Relaxed structures: C2/c Cu6Sn5(001) on C2/c Y2SiO5(20-1)

3 cells of Cu6Sn5(001) on 2 of Y2SiO5(20-1), with [1-10] along [010]; the film is strained by +4.2% and −3.2% in the plane and −0.3% along its normal. The learned potential PET-MAD placed the film on the substrate, for up to three pairs of terminations. DFT then relaxed up to 6 Å on each side of the interface, with the rest of the substrate held and the rest of the film rigid, and the same atoms of each slab alone.

The interface (54 Cu, 120 O, 24 Si, 45 Sn and 48 Y atoms), relaxed in r2SCAN+rVV10:
291
Lattice="6.704 0 0 0 17.875 0 0 0 50.4" pbc="T T F"
O 3.131 0.918 7.621
O 6.483 9.856 7.621
O 0.349 5.807 8.172
O 3.701 14.744 8.172
Y 4.958 5.235 8.559
O 4.934 7.508 8.577
Y 1.606 14.172 8.559
O 1.582 16.445 8.577
O 3.585 3.387 8.654
Y 0.362 7.988 8.748
O 0.233 12.325 8.654
Y 3.714 16.925 8.748
Si 2.755 1.951 8.773
Si 6.107 10.889 8.773
O 2.525 8.719 8.996
O 5.877 17.656 8.996
O 1.224 2.347 9.245
O 4.576 11.284 9.245
Y 5.622 1.935 9.64
O 3.182 6.132 9.591
Si 3.66 7.705 9.568
Y 2.27 10.873 9.64
O 6.534 15.07 9.591
Si 0.308 16.643 9.568
Y 1.448 4.76 9.727
Y 4.8 13.697 9.727
O 3.427 1.187 10.104
O 5.942 4.146 10.109
O 0.075 10.125 10.104
O 2.59 13.084 10.109
O 0.807 6.858 10.725
O 4.159 15.795 10.725
O 4.192 8.215 11.011
O 0.84 17.152 11.011
O 6.092 1.834 11.674
O 2.74 10.772 11.674
Y 1.714 1.258 11.818
Y 5.066 10.195 11.818
O 1.453 3.858 11.998
O 4.805 12.796 11.998
Y 5.89 4.036 12.344
Si 0.591 7.222 12.278
Y 2.538 12.974 12.344
Si 3.943 16.159 12.278
O 3.839 4.965 12.445
O 0.487 13.903 12.445
O 6.633 8.68 12.554
O 3.281 17.618 12.554
O 3.361 2.421 12.901
O 6.266 6.15 12.931
O 0.009 11.358 12.901
O 2.914 15.087 12.931
Si 2.741 3.924 13.035
Y 4.201 7.116 13.02
Si 6.093 12.862 13.035
Y 0.849 16.053 13.02
O 1.938 7.293 13.23
O 5.29 16.231 13.23
Y 5.062 0.92 13.422
Y 1.71 9.857 13.422
O 0.649 0.375 13.63
O 4.001 9.313 13.63
O 5.722 2.968 14.295
O 2.37 11.906 14.295
O 2.37 4.363 14.542
O 5.722 13.301 14.542
O 4.001 6.956 15.207
O 0.649 15.894 15.207
Y 1.71 6.412 15.415
Y 5.062 15.349 15.415
O 5.29 0.038 15.607
O 1.938 8.976 15.607
Y 0.849 0.216 15.817
Si 6.093 3.407 15.803
Y 4.201 9.153 15.817
Si 2.741 12.345 15.803
O 2.914 1.182 15.906
O 0.009 4.911 15.936
O 6.266 10.119 15.906
O 3.361 13.848 15.936
O 6.695 7.564 16.441
O 3.344 16.502 16.441
O 0.438 2.356 16.471
O 3.79 11.293 16.471
Si 3.963 0.131 16.574
Y 2.503 3.322 16.559
Si 0.611 9.068 16.574
Y 5.855 12.259 16.559
O 4.766 3.5 16.769
O 1.414 12.437 16.769
Y 4.994 6.064 16.961
Y 1.642 15.001 16.961
O 2.703 5.519 17.169
O 6.055 14.457 17.169
O 4.334 8.112 17.834
O 0.982 17.049 17.834
O 4.334 0.57 18.082
O 0.982 9.507 18.082
O 2.703 3.162 18.746
O 6.055 12.1 18.746
Y 4.994 2.618 18.955
Y 1.642 11.555 18.955
O 4.766 5.182 19.147
O 1.414 14.119 19.147
Si 3.963 8.551 19.342
Si 0.611 17.488 19.342
Y 2.503 5.36 19.357
O 0.438 6.325 19.445
Y 5.855 14.297 19.357
O 3.79 15.263 19.445
O 6.695 1.117 19.475
O 3.344 10.054 19.475
O 0.009 3.771 19.98
O 2.914 7.5 20.01
O 3.361 12.708 19.98
O 6.266 16.437 20.01
Si 6.093 5.274 20.113
Y 0.849 8.466 20.098
Si 2.741 14.212 20.113
Y 4.201 17.403 20.098
O 5.29 8.643 20.308
O 1.938 17.581 20.308
Y 1.71 2.27 20.5
Y 5.062 11.207 20.5
O 4.001 1.725 20.709
O 0.649 10.663 20.709
O 2.37 4.318 21.373
O 5.722 13.255 21.373
O 5.722 5.713 21.621
O 2.37 14.651 21.621
O 0.649 8.306 22.286
O 4.001 17.244 22.286
Y 5.062 7.761 22.494
Y 1.71 16.699 22.494
O 1.938 1.388 22.686
O 5.29 10.326 22.686
Y 4.234 1.534 22.884
Si 2.735 4.727 22.892
Y 0.865 10.5 22.877
O 2.937 11.488 22.886
Si 6.123 13.696 22.873
O 6.284 2.576 22.965
O 3.36 6.231 23.041
O 0.014 15.208 22.987
O 6.598 0.034 23.355
O 3.304 8.944 23.404
O 3.809 3.678 23.515
O 0.501 12.658 23.496
Si 0.589 1.484 23.628
Y 5.833 4.665 23.615
Si 3.942 10.429 23.601
Y 2.557 13.582 23.597
O 1.41 4.777 23.868
O 4.819 13.77 23.88
Y 1.684 7.435 24.06
Y 5.05 16.36 24.061
O 6.062 6.86 24.23
O 2.747 15.768 24.212
O 4.176 0.464 24.92
O 1.028 9.49 24.897
O 4.217 10.87 25.132
O 0.833 1.818 25.197
O 5.97 4.518 25.876
O 2.685 13.469 25.855
O 0.287 16.592 25.89
O 3.604 7.658 26.045
Y 1.514 3.948 26.053
Y 4.976 12.938 26.084
O 1.287 6.431 26.189
Y 5.73 6.746 26.322
Si 0.489 9.986 26.345
O 4.691 15.413 26.311
Y 2.394 15.662 26.299
Si 3.754 1.002 26.381
O 3.189 2.53 26.413
O 6.689 11.545 26.356
O 6.037 8.941 26.805
O 3.418 5.198 26.936
Si 2.694 6.671 27
Y 3.876 9.735 27.04
Si 6.148 15.696 26.998
O 0.169 14.232 27.067
O 2.691 17.841 27.085
Y 0.476 0.704 27.201
O 5.066 1.225 27.318
O 1.762 10.179 27.359
Y 4.896 3.508 27.517
Y 1.72 12.478 27.53
O 4.006 11.88 27.741
O 0.456 2.907 27.794
O 6.243 16.66 28.279
O 2.532 7.364 28.417
Cu 5.339 11.798 29.298
Cu 3.336 17.777 29.279
Cu 1.441 6.137 29.442
Sn 2.831 15.153 29.575
Sn 0.918 3.632 29.733
Sn 5.239 9.196 29.813
Sn 5.551 6.003 29.927
Cu 5.323 16.325 30.04
Cu 3.333 4.575 30.219
Cu 0.853 10.422 30.179
Cu 2.869 2.095 30.531
Cu 4.839 13.905 30.668
Sn 1.175 17.76 30.699
Sn 3.158 11.781 30.822
Cu 0.522 7.927 30.867
Cu 5.249 3.328 30.952
Cu 0.602 15.195 31.121
Cu 2.851 9.197 31.17
Sn 4.827 0.668 31.449
Sn 0.205 12.599 31.431
Sn 2.618 6.62 31.752
Cu 0.513 2.148 31.939
Cu 2.639 14.049 32.038
Cu 4.926 7.94 32.059
Sn 2.981 3.538 32.741
Sn 5.093 15.517 32.684
Sn 0.592 9.525 32.803
Cu 2.392 0.915 33.004
Cu 4.545 12.847 33.11
Cu 0.158 6.865 33.164
Sn 6.273 4.229 33.293
Sn 1.849 16.15 33.33
Sn 4.117 10.146 33.35
Cu 6.493 11.642 34.031
Cu 4.308 17.609 34.023
Cu 2.021 5.588 34.127
Sn 6.643 1.133 34.355
Sn 4.38 7.043 34.419
Sn 2.128 13.017 34.415
Cu 4.08 4.469 34.995
Cu 1.845 10.427 34.995
Cu 6.314 16.386 34.995
Sn 3.597 1.885 35.484
Cu 6.46 5.71 35.46
Sn 1.362 7.843 35.484
Cu 4.225 11.668 35.46
Sn 5.832 13.802 35.484
Cu 1.99 17.627 35.46
Cu 6.001 3.197 35.904
Cu 3.766 9.156 35.904
Cu 1.532 15.114 35.904
Sn 1.819 4.35 36.479
Sn 6.288 10.309 36.479
Sn 4.054 16.267 36.479
Cu 1.147 1.779 36.822
Cu 5.616 7.737 36.822
Cu 3.381 13.695 36.822
Sn 4.976 5.143 37.588
Sn 2.741 11.101 37.588
Sn 0.506 17.059 37.588
Cu 3.003 0.508 37.866
Cu 0.768 6.466 37.866
Cu 5.237 12.425 37.866
Sn 5.509 1.803 38.106
Sn 3.274 7.761 38.106
Sn 1.04 13.719 38.106
Cu 2.65 5.212 38.9
Cu 0.415 11.171 38.9
Cu 4.884 17.129 38.9
Sn 1.984 2.661 39.247
Sn 6.453 8.619 39.247
Sn 4.218 14.578 39.247
Cu 4.452 3.743 39.794
Cu 2.218 9.701 39.794
Cu 6.687 15.659 39.794
Cu 4.048 1.257 40.196
Sn 0.124 5.073 40.198
Cu 1.813 7.215 40.196
Sn 4.593 11.031 40.198
Cu 6.282 13.173 40.196
Sn 2.359 16.989 40.198
Cu 6.373 2.444 40.643
Cu 4.138 8.402 40.643
Cu 1.904 14.361 40.643
Sn 3.854 5.779 41.453
Sn 1.62 11.737 41.453
Sn 6.089 17.695 41.453
Cu 1.702 1.337 41.566
Cu 6.171 7.295 41.566
Cu 3.937 13.254 41.566
Cu 3.646 0.028 42.345
Cu 1.411 5.987 42.345
Cu 5.88 11.945 42.345
Sn 4.16 2.735 42.46
Sn 1.925 8.693 42.46
Sn 6.394 14.652 42.46
Sn 0.901 3.489 42.836
Sn 5.37 9.447 42.836
Sn 3.135 15.405 42.836

The strained slab of C2/c Cu6Sn5(001) alone (54 Cu and 45 Sn atoms), relaxed in r2SCAN+rVV10:
99
Lattice="6.704 0 0 0 17.875 0 0 0 26.88" pbc="T T F"
Sn 0.75 3.309 6.804
Sn 5.217 9.256 6.808
Sn 2.989 15.225 6.811
Cu 1.212 5.833 6.924
Cu 5.675 11.784 6.929
Cu 3.446 17.751 6.926
Cu 3.144 4.466 7.565
Cu 0.908 10.424 7.564
Cu 5.382 16.388 7.564
Sn 5.485 5.853 7.8
Sn 3.245 11.804 7.801
Sn 1.014 17.767 7.799
Cu 2.739 2.004 7.935
Cu 0.511 7.962 7.937
Cu 4.978 13.918 7.934
Cu 5.148 3.268 8.305
Cu 2.908 9.221 8.31
Cu 0.676 15.183 8.309
Sn 4.854 0.73 8.914
Sn 2.619 6.683 8.916
Sn 0.383 12.644 8.913
Cu 0.481 2.102 9.263
Cu 4.947 8.059 9.268
Cu 2.713 14.014 9.262
Sn 2.824 3.498 10.037
Sn 0.583 9.456 10.038
Sn 5.056 15.414 10.035
Cu 2.348 0.851 10.31
Cu 0.111 6.805 10.307
Cu 4.581 12.766 10.308
Sn 6.319 4.211 10.53
Sn 4.08 10.172 10.529
Sn 1.854 16.131 10.527
Cu 2.041 5.63 11.325
Cu 6.512 11.591 11.323
Cu 4.278 17.547 11.322
Sn 6.616 1.085 11.652
Sn 4.38 7.043 11.654
Sn 2.146 13.003 11.652
Cu 4.066 4.441 12.235
Cu 1.831 10.399 12.235
Cu 6.301 16.358 12.235
Sn 3.584 1.857 12.725
Cu 6.446 5.682 12.701
Sn 1.349 7.816 12.725
Cu 4.212 11.641 12.701
Sn 5.818 13.774 12.725
Cu 1.977 17.599 12.701
Cu 5.987 3.17 13.144
Cu 3.753 9.128 13.144
Cu 1.518 15.086 13.144
Sn 1.806 4.322 13.72
Sn 6.275 10.281 13.72
Sn 4.04 16.239 13.72
Cu 1.133 1.751 14.063
Cu 5.602 7.709 14.063
Cu 3.368 13.668 14.063
Sn 4.962 5.115 14.829
Sn 2.727 11.073 14.829
Sn 0.493 17.032 14.829
Cu 2.989 0.48 15.107
Cu 0.754 6.439 15.107
Cu 5.224 12.397 15.107
Sn 5.495 1.775 15.347
Sn 3.261 7.733 15.347
Sn 1.026 13.692 15.347
Cu 2.636 5.184 16.141
Cu 0.401 11.143 16.141
Cu 4.871 17.101 16.141
Sn 1.97 2.633 16.487
Sn 6.439 8.592 16.487
Sn 4.205 14.55 16.487
Cu 4.439 3.715 17.034
Cu 2.204 9.673 17.034
Cu 6.673 15.631 17.034
Cu 4.034 1.229 17.436
Sn 0.11 5.045 17.438
Cu 1.799 7.187 17.436
Sn 4.58 11.003 17.438
Cu 6.269 13.146 17.436
Sn 2.345 16.962 17.438
Cu 6.359 2.416 17.884
Cu 4.125 8.374 17.884
Cu 1.89 14.333 17.884
Sn 3.841 5.751 18.693
Sn 1.606 11.709 18.693
Sn 6.075 17.668 18.693
Cu 1.688 1.309 18.807
Cu 6.158 7.267 18.807
Cu 3.923 13.226 18.807
Cu 3.632 0.001 19.586
Cu 1.397 5.959 19.586
Cu 5.867 11.917 19.586
Sn 4.146 2.707 19.7
Sn 1.912 8.665 19.7
Sn 6.381 14.624 19.7
Sn 0.887 3.461 20.076
Sn 5.356 9.419 20.076
Sn 3.122 15.378 20.076

The interface (54 Cu, 120 O, 24 Si, 45 Sn and 48 Y atoms), relaxed in r2SCAN+rVV10:
291
Lattice="6.704 0 0 0 17.875 0 0 0 50.4" pbc="T T F"
O 3.131 0.918 7.513
O 6.483 9.856 7.513
O 0.349 5.807 8.065
O 3.701 14.744 8.065
O 3.585 3.387 8.547
Y 4.958 5.235 8.452
O 4.934 7.508 8.469
O 0.233 12.325 8.547
Y 1.606 14.172 8.452
O 1.582 16.445 8.469
Y 0.362 7.988 8.641
Y 3.714 16.925 8.641
Si 2.755 1.951 8.665
Si 6.107 10.889 8.665
O 2.525 8.719 8.888
O 5.877 17.656 8.888
O 1.224 2.347 9.138
O 4.576 11.284 9.138
Y 5.622 1.935 9.532
O 3.182 6.132 9.483
Si 3.66 7.705 9.461
Y 2.27 10.873 9.532
O 6.534 15.07 9.483
Si 0.308 16.643 9.461
Y 1.448 4.76 9.62
Y 4.8 13.697 9.62
O 3.427 1.187 9.996
O 5.942 4.146 10.001
O 0.075 10.125 9.996
O 2.59 13.084 10.001
O 0.807 6.858 10.617
O 4.159 15.795 10.617
O 4.192 8.215 10.904
O 0.84 17.152 10.904
O 6.092 1.834 11.566
O 2.74 10.772 11.566
Y 1.714 1.258 11.71
Y 5.066 10.195 11.71
O 1.453 3.858 11.89
O 4.805 12.796 11.89
Y 5.89 4.036 12.237
Si 0.591 7.222 12.171
Y 2.538 12.974 12.237
Si 3.943 16.159 12.171
O 3.839 4.965 12.338
O 0.487 13.903 12.338
O 6.633 8.68 12.447
O 3.281 17.618 12.447
O 3.361 2.421 12.794
O 6.266 6.15 12.824
O 0.009 11.358 12.794
O 2.914 15.087 12.824
Si 2.741 3.924 12.927
Y 4.201 7.116 12.912
Si 6.093 12.862 12.927
Y 0.849 16.053 12.912
O 1.938 7.293 13.122
O 5.29 16.231 13.122
Y 5.062 0.92 13.314
Y 1.71 9.857 13.314
O 0.649 0.375 13.522
O 4.001 9.313 13.522
O 5.722 2.968 14.187
O 2.37 11.906 14.187
O 2.37 4.363 14.435
O 5.722 13.301 14.435
O 4.001 6.956 15.1
O 0.649 15.894 15.1
Y 1.71 6.412 15.308
Y 5.062 15.349 15.308
O 5.29 0.038 15.5
O 1.938 8.976 15.5
Y 0.849 0.216 15.71
Si 6.093 3.407 15.695
Y 4.201 9.153 15.71
Si 2.741 12.345 15.695
O 2.914 1.182 15.798
O 0.009 4.911 15.828
O 6.266 10.119 15.798
O 3.361 13.848 15.828
O 6.695 7.564 16.333
O 3.344 16.502 16.333
O 0.438 2.356 16.363
O 3.79 11.293 16.363
Si 3.963 0.131 16.466
Y 2.503 3.322 16.451
Si 0.611 9.068 16.466
Y 5.855 12.259 16.451
O 4.766 3.5 16.662
O 1.414 12.437 16.662
Y 4.994 6.064 16.854
Y 1.642 15.001 16.854
O 2.703 5.519 17.062
O 6.055 14.457 17.062
O 4.334 8.112 17.727
O 0.982 17.049 17.727
O 4.334 0.57 17.974
O 0.982 9.507 17.974
O 2.703 3.162 18.639
O 6.055 12.1 18.639
Y 4.994 2.618 18.847
Y 1.642 11.555 18.847
O 4.766 5.182 19.039
O 1.414 14.119 19.039
Y 2.503 5.36 19.249
Si 3.963 8.551 19.234
Y 5.855 14.297 19.249
Si 0.611 17.488 19.234
O 0.438 6.325 19.337
O 3.79 15.263 19.337
O 6.695 1.117 19.368
O 3.344 10.054 19.368
O 0.009 3.771 19.872
O 2.914 7.5 19.902
O 3.361 12.708 19.872
O 6.266 16.437 19.902
Si 6.093 5.274 20.006
Y 0.849 8.466 19.991
Si 2.741 14.212 20.006
Y 4.201 17.403 19.991
O 5.29 8.643 20.201
O 1.938 17.581 20.201
Y 1.71 2.27 20.393
Y 5.062 11.207 20.393
O 4.001 1.725 20.601
O 0.649 10.663 20.601
O 2.37 4.318 21.266
O 5.722 13.255 21.266
O 5.722 5.713 21.513
O 2.37 14.651 21.513
O 0.649 8.306 22.178
O 4.001 17.244 22.178
Y 5.062 7.761 22.386
Y 1.71 16.699 22.386
O 1.938 1.388 22.578
O 5.29 10.326 22.578
Y 4.236 1.542 22.776
Si 2.722 4.721 22.791
Y 0.846 10.516 22.775
O 2.928 11.461 22.809
Si 6.126 13.713 22.758
O 6.28 2.586 22.881
O 3.36 6.223 22.94
O 0.011 15.225 22.869
O 6.603 0.041 23.263
O 3.796 3.676 23.422
O 3.357 8.912 23.387
O 0.496 12.676 23.399
Si 0.594 1.493 23.535
Y 5.815 4.681 23.54
Si 3.958 10.421 23.519
Y 2.568 13.582 23.502
O 1.391 4.779 23.756
O 4.818 13.791 23.751
Y 1.665 7.422 23.928
Y 5.046 16.372 23.954
O 6.046 6.877 24.148
O 2.739 15.771 24.113
O 4.175 0.477 24.8
O 1.038 9.481 24.75
O 4.295 10.899 25.021
O 0.851 1.832 25.1
O 2.726 13.474 25.741
O 5.956 4.551 25.811
O 0.319 16.623 25.834
Y 5.054 12.962 25.939
Y 1.51 3.947 25.98
O 1.363 6.45 26.02
Si 0.59 9.989 26.223
O 0.05 11.537 26.249
O 4.722 15.406 26.188
Y 2.408 15.643 26.209
Si 3.779 1.014 26.266
O 3.181 2.523 26.339
Y 5.822 6.781 26.278
O 3.719 7.646 26.251
O 6.16 8.951 26.741
Si 6.161 15.712 26.909
O 3.329 5.14 26.973
Si 2.667 6.645 27.015
Y 4.046 9.8 26.951
O 0.223 14.262 26.966
O 2.738 17.825 26.974
Y 0.495 0.726 27.133
O 5.1 1.252 27.179
O 1.909 10.188 27.16
Y 4.893 3.522 27.447
Y 1.774 12.462 27.425
O 4.106 11.947 27.597
O 0.455 2.942 27.735
O 6.167 16.659 28.201
O 2.216 7.243 28.411
Cu 3.213 17.617 28.998
Cu 5.357 11.803 29.15
Cu 1.019 6.106 29.339
Sn 2.724 15.085 29.646
Sn 0.708 3.535 29.798
Sn 5.088 9.277 29.917
Cu 5.206 16.456 29.932
Sn 5.264 6.042 29.962
Cu 2.993 4.699 30.204
Cu 0.69 10.742 30.174
Sn 1.105 0.084 30.388
Sn 3.087 11.988 30.455
Cu 4.973 3.437 30.913
Cu 0.494 15.432 31.112
Sn 4.206 0.873 31.155
Cu 2.667 9.455 31.188
Sn 6.431 12.909 31.272
Sn 2.035 6.911 31.565
Cu 0.044 2.007 31.919
Cu 4.485 7.956 32.059
Cu 2.23 13.958 32.06
Sn 4.611 15.264 32.195
Cu 4.149 5.452 32.386
Sn 0.178 9.247 32.36
Cu 6.19 17.387 32.383
Sn 2.586 3.273 32.471
Cu 1.686 11.432 32.559
Cu 1.985 0.746 32.868
Cu 6.406 6.648 32.895
Cu 4.171 12.713 32.931
Sn 6.126 4.053 33.446
Sn 3.874 10.119 33.515
Sn 1.618 16.063 33.517
Cu 4.017 17.424 33.74
Cu 1.768 5.481 33.806
Cu 6.203 11.472 33.767
Sn 6.419 0.99 34.532
Sn 4.158 6.944 34.55
Sn 1.936 12.94 34.596
Cu 3.681 4.299 34.846
Cu 1.447 10.257 34.846
Cu 5.916 16.215 34.846
Sn 3.167 1.65 35.139
Sn 0.933 7.609 35.139
Sn 5.402 13.567 35.139
Cu 5.563 3.083 35.902
Cu 3.328 9.042 35.902
Cu 1.094 15 35.902
Sn 1.232 4.512 36.213
Sn 5.701 10.47 36.213
Sn 3.466 16.428 36.213
Cu 0.888 1.902 36.817
Cu 5.357 7.861 36.817
Cu 3.123 13.819 36.817
Cu 3.268 3.143 37.282
Sn 4.875 5.277 37.306
Cu 1.034 9.102 37.282
Sn 2.64 11.235 37.306
Cu 5.503 15.06 37.282
Sn 0.406 17.193 37.306
Cu 2.809 0.631 37.726
Cu 0.575 6.589 37.726
Cu 5.044 12.547 37.726
Sn 5.315 1.725 38.294
Sn 3.08 7.683 38.294
Sn 0.846 13.641 38.294
Cu 2.417 5.16 38.666
Cu 0.183 11.118 38.666
Cu 4.652 17.077 38.666
Sn 1.866 2.575 39.47
Sn 6.336 8.534 39.47
Sn 4.101 14.492 39.47
Cu 4.269 3.855 39.66
Cu 2.035 9.814 39.66
Cu 6.504 15.772 39.66
Sn 0.038 5.134 39.854
Sn 4.507 11.093 39.854
Sn 2.273 17.051 39.854
Cu 6.156 2.564 40.64
Cu 3.921 8.523 40.64
Cu 1.687 14.481 40.64
Sn 3.264 5.934 41.213
Sn 1.03 11.892 41.213
Sn 5.499 17.851 41.213
Cu 1.216 1.12 41.597
Cu 5.686 7.078 41.597
Cu 3.451 13.037 41.597
Cu 5.364 4.585 41.992
Cu 3.129 10.544 41.992
Cu 0.894 16.502 41.992
Sn 3.734 2.487 42.08
Sn 1.499 8.446 42.08
Sn 5.968 14.404 42.08
Cu 0.93 5.845 42.286
Cu 5.399 11.803 42.286
Cu 3.165 17.761 42.286
Sn 0.808 3.35 42.941
Sn 5.277 9.308 42.941
Sn 3.043 15.267 42.941

The strained slab of C2/c Cu6Sn5(001) alone (54 Cu and 45 Sn atoms), relaxed in r2SCAN+rVV10:
99
Lattice="6.704 0 0 0 17.875 0 0 0 26.88" pbc="T T F"
Cu 0.879 5.701 6.71
Cu 5.351 11.658 6.708
Cu 3.118 17.615 6.706
Sn 0.607 3.185 6.946
Sn 5.079 9.142 6.945
Sn 2.845 15.1 6.945
Sn 0.683 0.077 7.292
Sn 5.145 6.033 7.286
Sn 2.915 11.993 7.288
Cu 2.92 4.663 7.45
Cu 0.688 10.622 7.449
Cu 5.159 16.58 7.45
Cu 4.953 3.513 8.338
Cu 2.721 9.473 8.337
Cu 0.487 15.431 8.337
Sn 4.25 0.988 8.593
Sn 2.017 6.948 8.593
Sn 6.486 12.905 8.593
Cu 0.008 1.995 9.248
Cu 4.478 7.953 9.246
Cu 2.244 13.912 9.247
Sn 2.397 3.298 9.604
Sn 0.163 9.257 9.603
Sn 4.633 15.215 9.603
Cu 4.045 5.464 9.699
Cu 1.811 11.422 9.699
Cu 6.28 17.38 9.7
Cu 1.928 0.71 10.073
Cu 6.398 6.67 10.075
Cu 4.163 12.627 10.073
Sn 6.122 4.115 10.707
Sn 3.888 10.073 10.708
Sn 1.653 16.031 10.708
Cu 1.768 5.528 10.986
Cu 6.237 11.486 10.986
Cu 4.002 17.445 10.986
Sn 6.39 1.002 11.79
Sn 4.156 6.961 11.789
Sn 1.921 12.919 11.789
Cu 3.653 4.296 12.058
Cu 1.418 10.255 12.058
Cu 5.888 16.213 12.058
Sn 3.139 1.648 12.351
Sn 0.904 7.606 12.351
Sn 5.373 13.564 12.351
Cu 5.534 3.081 13.114
Cu 3.3 9.039 13.114
Cu 1.065 14.998 13.114
Sn 1.203 4.509 13.425
Sn 5.672 10.468 13.425
Sn 3.438 16.426 13.425
Cu 0.86 1.9 14.028
Cu 5.329 7.858 14.028
Cu 3.094 13.816 14.028
Cu 3.24 3.141 14.494
Sn 4.846 5.274 14.518
Cu 1.005 9.099 14.494
Sn 2.612 11.232 14.518
Cu 5.474 15.058 14.494
Sn 0.377 17.191 14.518
Cu 2.781 0.628 14.938
Cu 0.546 6.586 14.938
Cu 5.016 12.545 14.938
Sn 5.287 1.722 15.506
Sn 3.052 7.681 15.506
Sn 0.817 13.639 15.506
Cu 2.389 5.157 15.878
Cu 0.154 11.116 15.878
Cu 4.624 17.074 15.878
Sn 1.838 2.573 16.681
Sn 6.307 8.531 16.681
Sn 4.072 14.489 16.681
Cu 4.241 3.853 16.871
Cu 2.006 9.811 16.871
Cu 6.475 15.77 16.871
Sn 0.009 5.132 17.066
Sn 4.479 11.09 17.066
Sn 2.244 17.049 17.066
Cu 6.127 2.562 17.852
Cu 3.893 8.52 17.852
Cu 1.658 14.478 17.852
Sn 3.236 5.931 18.425
Sn 1.001 11.89 18.425
Sn 5.47 17.848 18.425
Cu 1.188 1.117 18.809
Cu 5.657 7.076 18.809
Cu 3.422 13.034 18.809
Cu 5.335 4.583 19.203
Cu 3.1 10.541 19.203
Cu 0.866 16.5 19.203
Sn 3.705 2.485 19.292
Sn 1.47 8.443 19.292
Sn 5.94 14.402 19.292
Cu 0.901 5.842 19.497
Cu 5.371 11.8 19.497
Cu 3.136 17.759 19.497
Sn 0.779 3.348 20.153
Sn 5.249 9.306 20.153
Sn 3.014 15.264 20.153
